Relaxed surfaces of PdTe2Cs4Br2 (Cmmm)

Miller indices refer to the conventional cell with roughly a = 8.4 Å, b = 20.3 Å, c = 4.1 Å. A slab's termination, or an adsorbate's site, needn't be the most stable one. Unless it was free, the lattice is the bulk crystal's, which may come from another functional.

A (110) slab (8 Br, 16 Cs, 4 Pd and 8 Te atoms), relaxed in r2SCAN+rVV10 with the first 14 atoms held:
36
Lattice="8.23 0 0 0 10.8755 0 0 0 31.8192" pbc="T T F"
Cs 0 0.304 13.262
Cs 4.115 0.304 13.262
Te 2.057 3.885 13.658
Te 6.172 3.885 13.658
Cs 0 7.112 14.956
Cs 4.115 7.112 14.956
Br 2.057 10.26 15.91
Br 6.172 10.26 15.91
Cs 0 2.533 16.863
Cs 4.115 2.533 16.863
Te 2.057 5.76 18.161
Te 6.172 5.76 18.161
Cs 0 9.341 18.557
Cs 4.115 9.341 18.557
Br 2.057 7.989 7.989
Cs 0.058 10.488 9.379
Cs 4.057 10.488 9.379
Cs 0.067 6.023 10.271
Cs 4.048 6.023 10.271
Te 2.057 2.614 10.472
Te 6.172 2.641 10.456
Br 6.172 8.616 11.654
Pd 4.116 3.272 12.064
Pd 8.229 3.272 12.064
Br 2.057 8.532 12.052
Br 6.172 1.113 19.767
Pd 0.001 6.373 19.755
Pd 4.114 6.373 19.755
Br 2.057 1.029 20.165
Te 6.172 7.031 21.347
Te 2.057 7.004 21.363
Cs 4.182 3.622 21.548
Cs 8.163 3.622 21.548
Cs 4.173 10.033 22.44
Cs 8.172 10.033 22.44
Br 6.172 1.656 23.83

A (110) slab (4 Br, 8 Cs, 2 Pd and 4 Te atoms), relaxed in r2SCAN+rVV10 with the first 7 atoms held:
18
Lattice="4.115 0 0 0 10.8755 0 0 0 30.5214" pbc="T T F"
Pd 0 3.215 13.003
Br 2.057 8.653 13.003
Cs 0 0.304 14.216
Te 2.057 3.885 14.612
Cs 0 7.112 15.91
Br 2.057 10.26 16.863
Cs 0 2.533 17.816
Cs 0 4.239 8.706
Br 2.057 7.095 9.082
Cs 0 9.947 10.365
Te 2.057 2.494 11.357
Cs 0 6.138 11.959
Te 2.057 5.655 18.61
Cs 0 9.501 19.831
Pd 0 6.128 20.174
Br 2.057 1.426 20.571
Te 2.057 6.753 21.764
Cs 0 3.58 22.34

A (130) slab (12 Br, 24 Cs, 6 Pd and 12 Te atoms), relaxed in r2SCAN+rVV10 with the first 24 atoms held:
54
Lattice="8.23 0 0 0 16.0665 0 0 0 32.0563" pbc="T T F"
Cs 0 4.558 13.415
Cs 4.115 4.558 13.415
Br 2.057 1.76 13.566
Br 6.172 1.76 13.566
Cs 0 15.028 13.716
Cs 4.115 15.028 13.716
Te 2.057 11.697 15.09
Te 6.172 11.697 15.09
Cs 0 8.243 15.502
Cs 4.115 8.243 15.502
Br 2.057 5.024 16.179
Br 6.172 5.024 16.179
Pd 0 13.057 16.179
Pd 4.115 13.057 16.179
Cs 0 1.805 16.855
Cs 4.115 1.805 16.855
Te 2.057 14.418 17.268
Te 6.172 14.418 17.268
Cs 0 11.086 18.641
Cs 4.115 11.086 18.641
Br 2.057 8.288 18.791
Br 6.172 8.288 18.791
Cs 0 5.49 18.942
Cs 4.115 5.49 18.942
Cs 0 13.617 8.134
Cs 0 8.112 8.226
Cs 4.115 8.172 8.275
Br 2.029 10.912 8.571
Br 6.201 10.912 8.571
Te 2.053 5.157 9.911
Te 6.177 5.157 9.911
Cs 4.115 1.744 10.53
Cs 0 1.813 10.587
Br 2.045 14.817 10.722
Br 6.185 14.817 10.722
Pd 0 6.545 10.99
Pd 4.115 6.524 10.984
Cs 4.115 11.497 11.401
Cs 0 11.09 11.664
Te 2.072 7.87 12.081
Te 6.158 7.87 12.081
Te 2.049 2.013 20.41
Te 6.181 2.013 20.41
Cs 4.115 14.696 20.548
Cs 0 14.735 20.622
Pd 4.115 3.468 21.314
Pd 0 3.409 21.441
Br 2.059 11.623 21.502
Br 6.171 11.623 21.502
Cs 0 8.48 21.814
Cs 4.115 8.467 21.813
Te 2.046 4.947 22.29
Te 6.184 4.947 22.29
Cs 4.115 2.525 24.267

A (010) slab (8 Br, 16 Cs, 4 Pd and 8 Te atoms), relaxed in r2SCAN+rVV10 with the first 24 atoms held:
36
Lattice="8.23 0 0 0 8.3623 0 0 0 36.4593" pbc="T T F"
Pd 0 0 13.21
Pd 4.115 0 13.21
Te 2.057 1.742 13.21
Te 6.172 1.742 13.21
Te 2.057 6.62 13.21
Te 6.172 6.62 13.21
Cs 0 4.181 15.69
Cs 4.115 4.181 15.69
Cs 0 0 16.364
Cs 4.115 0 16.364
Br 2.057 2.091 18.23
Br 6.172 2.091 18.23
Br 2.057 6.272 18.23
Br 6.172 6.272 18.23
Cs 0 4.181 20.096
Cs 4.115 4.181 20.096
Cs 0 0 20.77
Cs 4.115 0 20.77
Te 2.057 2.439 23.25
Te 6.172 2.439 23.25
Pd 0 4.181 23.25
Pd 4.115 4.181 23.25
Te 2.057 5.924 23.25
Te 6.172 5.924 23.25
Br 2.057 2.537 8.747
Br 6.172 5.826 8.747
Cs 0 0 9.882
Cs 4.115 0 9.882
Cs 0 4.181 11.037
Cs 4.115 4.181 11.037
Cs 0 0 25.423
Cs 4.115 0 25.423
Cs 0 4.181 26.577
Cs 4.115 4.181 26.577
Br 6.172 1.645 27.712
Br 2.057 6.718 27.712

A (100) slab (12 Br, 24 Cs, 6 Pd and 12 Te atoms), relaxed in r2SCAN+rVV10 with the first 22 atoms held:
54
Lattice="8.23 0 0 0 20.0793 0 0 0 28.9235" pbc="T T F"
Br 2.057 5.02 12.371
Br 6.172 5.02 12.371
Br 2.057 15.06 12.371
Br 6.172 15.06 12.371
Te 2.057 0 12.719
Te 6.172 0 12.719
Pd 0 0 14.462
Pd 4.115 0 14.462
Cs 0 3.154 14.462
Cs 4.115 3.154 14.462
Cs 0 7.56 14.462
Cs 4.115 7.56 14.462
Cs 0 12.519 14.462
Cs 4.115 12.519 14.462
Cs 0 16.926 14.462
Cs 4.115 16.926 14.462
Te 2.057 0 16.204
Te 6.172 0 16.204
Br 2.057 5.02 16.552
Br 6.172 5.02 16.552
Br 2.057 15.06 16.552
Br 6.172 15.06 16.552
Br 2.057 4.192 8.392
Br 2.057 15.887 8.392
Te 2.057 10.04 9.126
Te 6.172 10.04 9.128
Cs 0.049 6.877 9.855
Cs 4.066 6.877 9.855
Cs 0.049 13.202 9.855
Cs 4.066 13.202 9.855
Cs 0.034 2.572 10.647
Cs 4.081 2.572 10.647
Cs 0.034 17.507 10.647
Cs 4.081 17.507 10.647
Pd 0.001 10.04 10.849
Pd 4.114 10.04 10.849
Te 2.057 10.04 12.476
Te 6.172 10.04 12.473
Te 6.172 10.04 16.448
Te 2.057 10.04 16.45
Pd 4.116 10.04 18.075
Pd 8.229 10.04 18.075
Cs 4.149 2.572 18.276
Cs 8.196 2.572 18.276
Cs 4.149 17.507 18.276
Cs 8.196 17.507 18.276
Cs 4.164 6.877 19.068
Cs 8.181 6.877 19.068
Cs 4.164 13.202 19.068
Cs 8.181 13.202 19.068
Te 2.057 10.04 19.796
Te 6.172 10.04 19.798
Br 6.172 4.192 20.531
Br 6.172 15.887 20.531
